Relaxed structures: Fm-3m YP(100) on P4/nmm TaMoN(001)

5 cells of YP(100) on 9 of TaMoN(001), with [031] along [100]; the film is strained by +2.8% and +2.8% in the plane and −0.5% along its normal. The learned potential PET-MAD placed the film on the substrate, for up to three pairs of terminations. DFT then relaxed up to 6 Å on each side of the interface, with the rest of the substrate held and the rest of the film rigid, and the same atoms of each slab alone.

The interface (36 Mo, 36 N, 25 P, 36 Ta and 25 Y atoms), relaxed in r2SCAN+rVV10:
158
Lattice="9.2156 0 0 0 9.2156 0 0 0 40.96" pbc="T T F"
N 3.069 1.529 6.728
N 6.141 1.529 6.728
N 9.212 1.529 6.728
N 3.069 4.601 6.728
N 6.141 4.601 6.728
N 9.212 4.601 6.728
N 3.069 7.673 6.728
N 6.141 7.673 6.728
N 9.212 7.673 6.728
Ta 1.534 3.066 7.091
Ta 4.606 3.066 7.091
Ta 7.677 3.066 7.091
Ta 1.534 6.137 7.091
Ta 4.606 6.137 7.091
Ta 7.677 6.137 7.091
Ta 1.534 9.209 7.091
Ta 4.606 9.209 7.091
Ta 7.677 9.209 7.091
Mo 3.067 1.532 8.923
Mo 6.139 1.532 8.923
Mo 9.211 1.532 8.923
Mo 3.067 4.604 8.923
Mo 6.139 4.604 8.923
Mo 9.211 4.604 8.923
Mo 3.067 7.676 8.923
Mo 6.139 7.676 8.923
Mo 9.211 7.676 8.923
Mo 1.53 3.068 10.408
Mo 4.602 3.068 10.408
Mo 7.674 3.068 10.408
Mo 1.53 6.14 10.408
Mo 4.602 6.14 10.408
Mo 7.674 6.14 10.408
Mo 1.53 9.212 10.408
Mo 4.602 9.212 10.408
Mo 7.674 9.212 10.408
Ta 0 1.536 12.244
Ta 3.072 1.536 12.244
Ta 6.144 1.536 12.244
Ta 0 4.608 12.244
Ta 3.072 4.608 12.244
Ta 6.144 4.608 12.244
Ta 0 7.68 12.244
Ta 3.072 7.68 12.244
Ta 6.144 7.68 12.244
N 1.536 0 12.582
N 4.608 0 12.582
N 7.68 0 12.582
N 1.536 3.072 12.582
N 4.608 3.072 12.582
N 7.68 3.072 12.582
N 1.536 6.144 12.582
N 4.608 6.144 12.582
N 7.68 6.144 12.582
N 0 1.536 14.499
N 3.072 1.536 14.499
N 6.144 1.536 14.499
N 0 4.608 14.499
N 3.072 4.608 14.499
N 6.144 4.608 14.499
N 0 7.68 14.499
N 3.072 7.68 14.499
N 6.144 7.68 14.499
Ta 1.536 0 14.837
Ta 4.608 0 14.837
Ta 7.68 0 14.837
Ta 1.536 3.072 14.837
Ta 4.608 3.072 14.837
Ta 7.68 3.072 14.837
Ta 1.536 6.144 14.837
Ta 4.608 6.144 14.837
Ta 7.68 6.144 14.837
Mo 3.072 1.536 16.674
Mo 6.156 1.536 16.677
Mo 9.203 1.536 16.676
Mo 0.004 4.603 16.679
Mo 3.071 4.62 16.677
Mo 6.138 4.604 16.679
Mo 0.005 7.684 16.679
Mo 3.072 7.668 16.677
Mo 6.139 7.685 16.679
Mo 1.526 3.085 18.139
Mo 4.621 3.081 18.139
Mo 7.679 6.144 18.092
Mo 1.523 9.207 18.14
Mo 4.617 9.203 18.139
Mo 7.689 0.022 18.208
Mo 7.67 3.05 18.209
Mo 1.558 6.135 18.207
Mo 4.586 6.154 18.209
Ta 3.071 1.538 19.867
Ta 9.163 4.578 20.008
Ta 6.113 4.66 20.009
Ta 0.033 7.629 20.008
Ta 6.195 7.712 20.009
Ta 6.119 1.475 20.157
Ta 0.026 1.597 20.16
Ta 3.134 4.582 20.158
N 7.68 6.145 20.158
Ta 3.011 7.705 20.16
N 1.528 0.047 20.264
N 4.617 3.025 20.262
N 1.582 3.082 20.264
N 4.56 9.208 20.263
N 7.603 3.108 20.418
N 1.5 6.066 20.416
N 4.645 6.221 20.419
N 7.757 9.179 20.416
P 5.831 0.703 22.886
P 0.317 2.343 22.888
P 3.893 4.281 22.887
P 7.683 6.129 22.931
P 2.252 7.983 22.887
Y 6.904 3.332 23.001
Y 1.266 5.352 23.003
Y 4.881 6.908 23
Y 8.46 8.933 23.003
Y 3.074 1.521 23.133
P 6.764 3.371 25.747
P 1.226 5.214 25.748
P 4.922 7.049 25.747
P 8.599 8.891 25.748
Y 5.859 0.61 25.767
P 3.074 1.524 25.77
Y 0.288 2.437 25.767
Y 3.987 4.309 25.766
Y 7.681 6.131 25.785
Y 2.161 7.954 25.767
P 5.838 0.602 28.564
Y 3.074 1.523 28.564
P 0.309 2.445 28.564
Y 6.76 3.367 28.564
P 3.995 4.288 28.564
Y 1.231 5.21 28.564
P 7.682 6.131 28.564
Y 4.917 7.053 28.564
P 2.152 7.974 28.564
Y 8.603 8.896 28.564
Y 5.841 0.602 31.398
P 3.073 1.523 31.367
Y 0.312 2.445 31.398
P 6.759 3.367 31.367
Y 3.998 4.288 31.398
P 1.23 5.21 31.367
Y 7.684 6.131 31.398
P 4.916 7.053 31.367
Y 2.155 7.974 31.398
P 8.602 8.896 31.367
Y 3.076 1.523 34.097
Y 6.762 3.366 34.097
Y 1.232 5.209 34.097
Y 4.919 7.053 34.097
Y 8.605 8.896 34.097
P 5.843 0.602 34.219
P 0.313 2.445 34.219
P 3.999 4.288 34.219
P 7.686 6.131 34.219
P 2.156 7.975 34.219

The strained slab of Fm-3m YP(100) alone (25 P and 25 Y atoms), relaxed in r2SCAN+rVV10:
50
Lattice="9.2156 0 0 0 9.2156 0 0 0 25.6" pbc="T T F"
P 5.842 0.603 7.147
P 0.312 2.446 7.147
P 3.999 4.289 7.147
P 7.685 6.132 7.147
P 2.155 7.975 7.147
Y 3.076 1.524 7.269
Y 6.763 3.367 7.269
Y 1.234 5.21 7.269
Y 4.92 7.053 7.269
Y 8.606 8.896 7.269
Y 5.841 0.602 9.977
P 3.076 1.524 9.995
Y 0.312 2.446 9.977
P 6.763 3.367 9.995
Y 3.998 4.289 9.977
P 1.233 5.21 9.995
Y 7.684 6.132 9.977
P 4.92 7.054 9.995
Y 2.155 7.975 9.977
P 8.606 8.897 9.995
P 5.84 0.603 12.801
Y 3.076 1.525 12.801
P 0.311 2.446 12.801
Y 6.762 3.368 12.801
P 3.997 4.289 12.801
Y 1.233 5.211 12.801
P 7.684 6.133 12.801
Y 4.919 7.054 12.801
P 2.154 7.976 12.801
Y 8.605 8.897 12.801
Y 5.843 0.603 15.634
P 3.075 1.525 15.603
Y 0.314 2.446 15.634
P 6.761 3.368 15.603
Y 4 4.289 15.634
P 1.232 5.211 15.603
Y 7.686 6.133 15.634
P 4.918 7.054 15.603
Y 2.157 7.976 15.634
P 8.604 8.897 15.603
Y 3.078 1.524 18.334
Y 6.764 3.367 18.334
Y 1.234 5.21 18.334
Y 4.921 7.054 18.334
Y 8.607 8.897 18.334
P 5.845 0.603 18.455
P 0.315 2.446 18.455
P 4.002 4.29 18.455
P 7.688 6.133 18.455
P 2.158 7.976 18.455
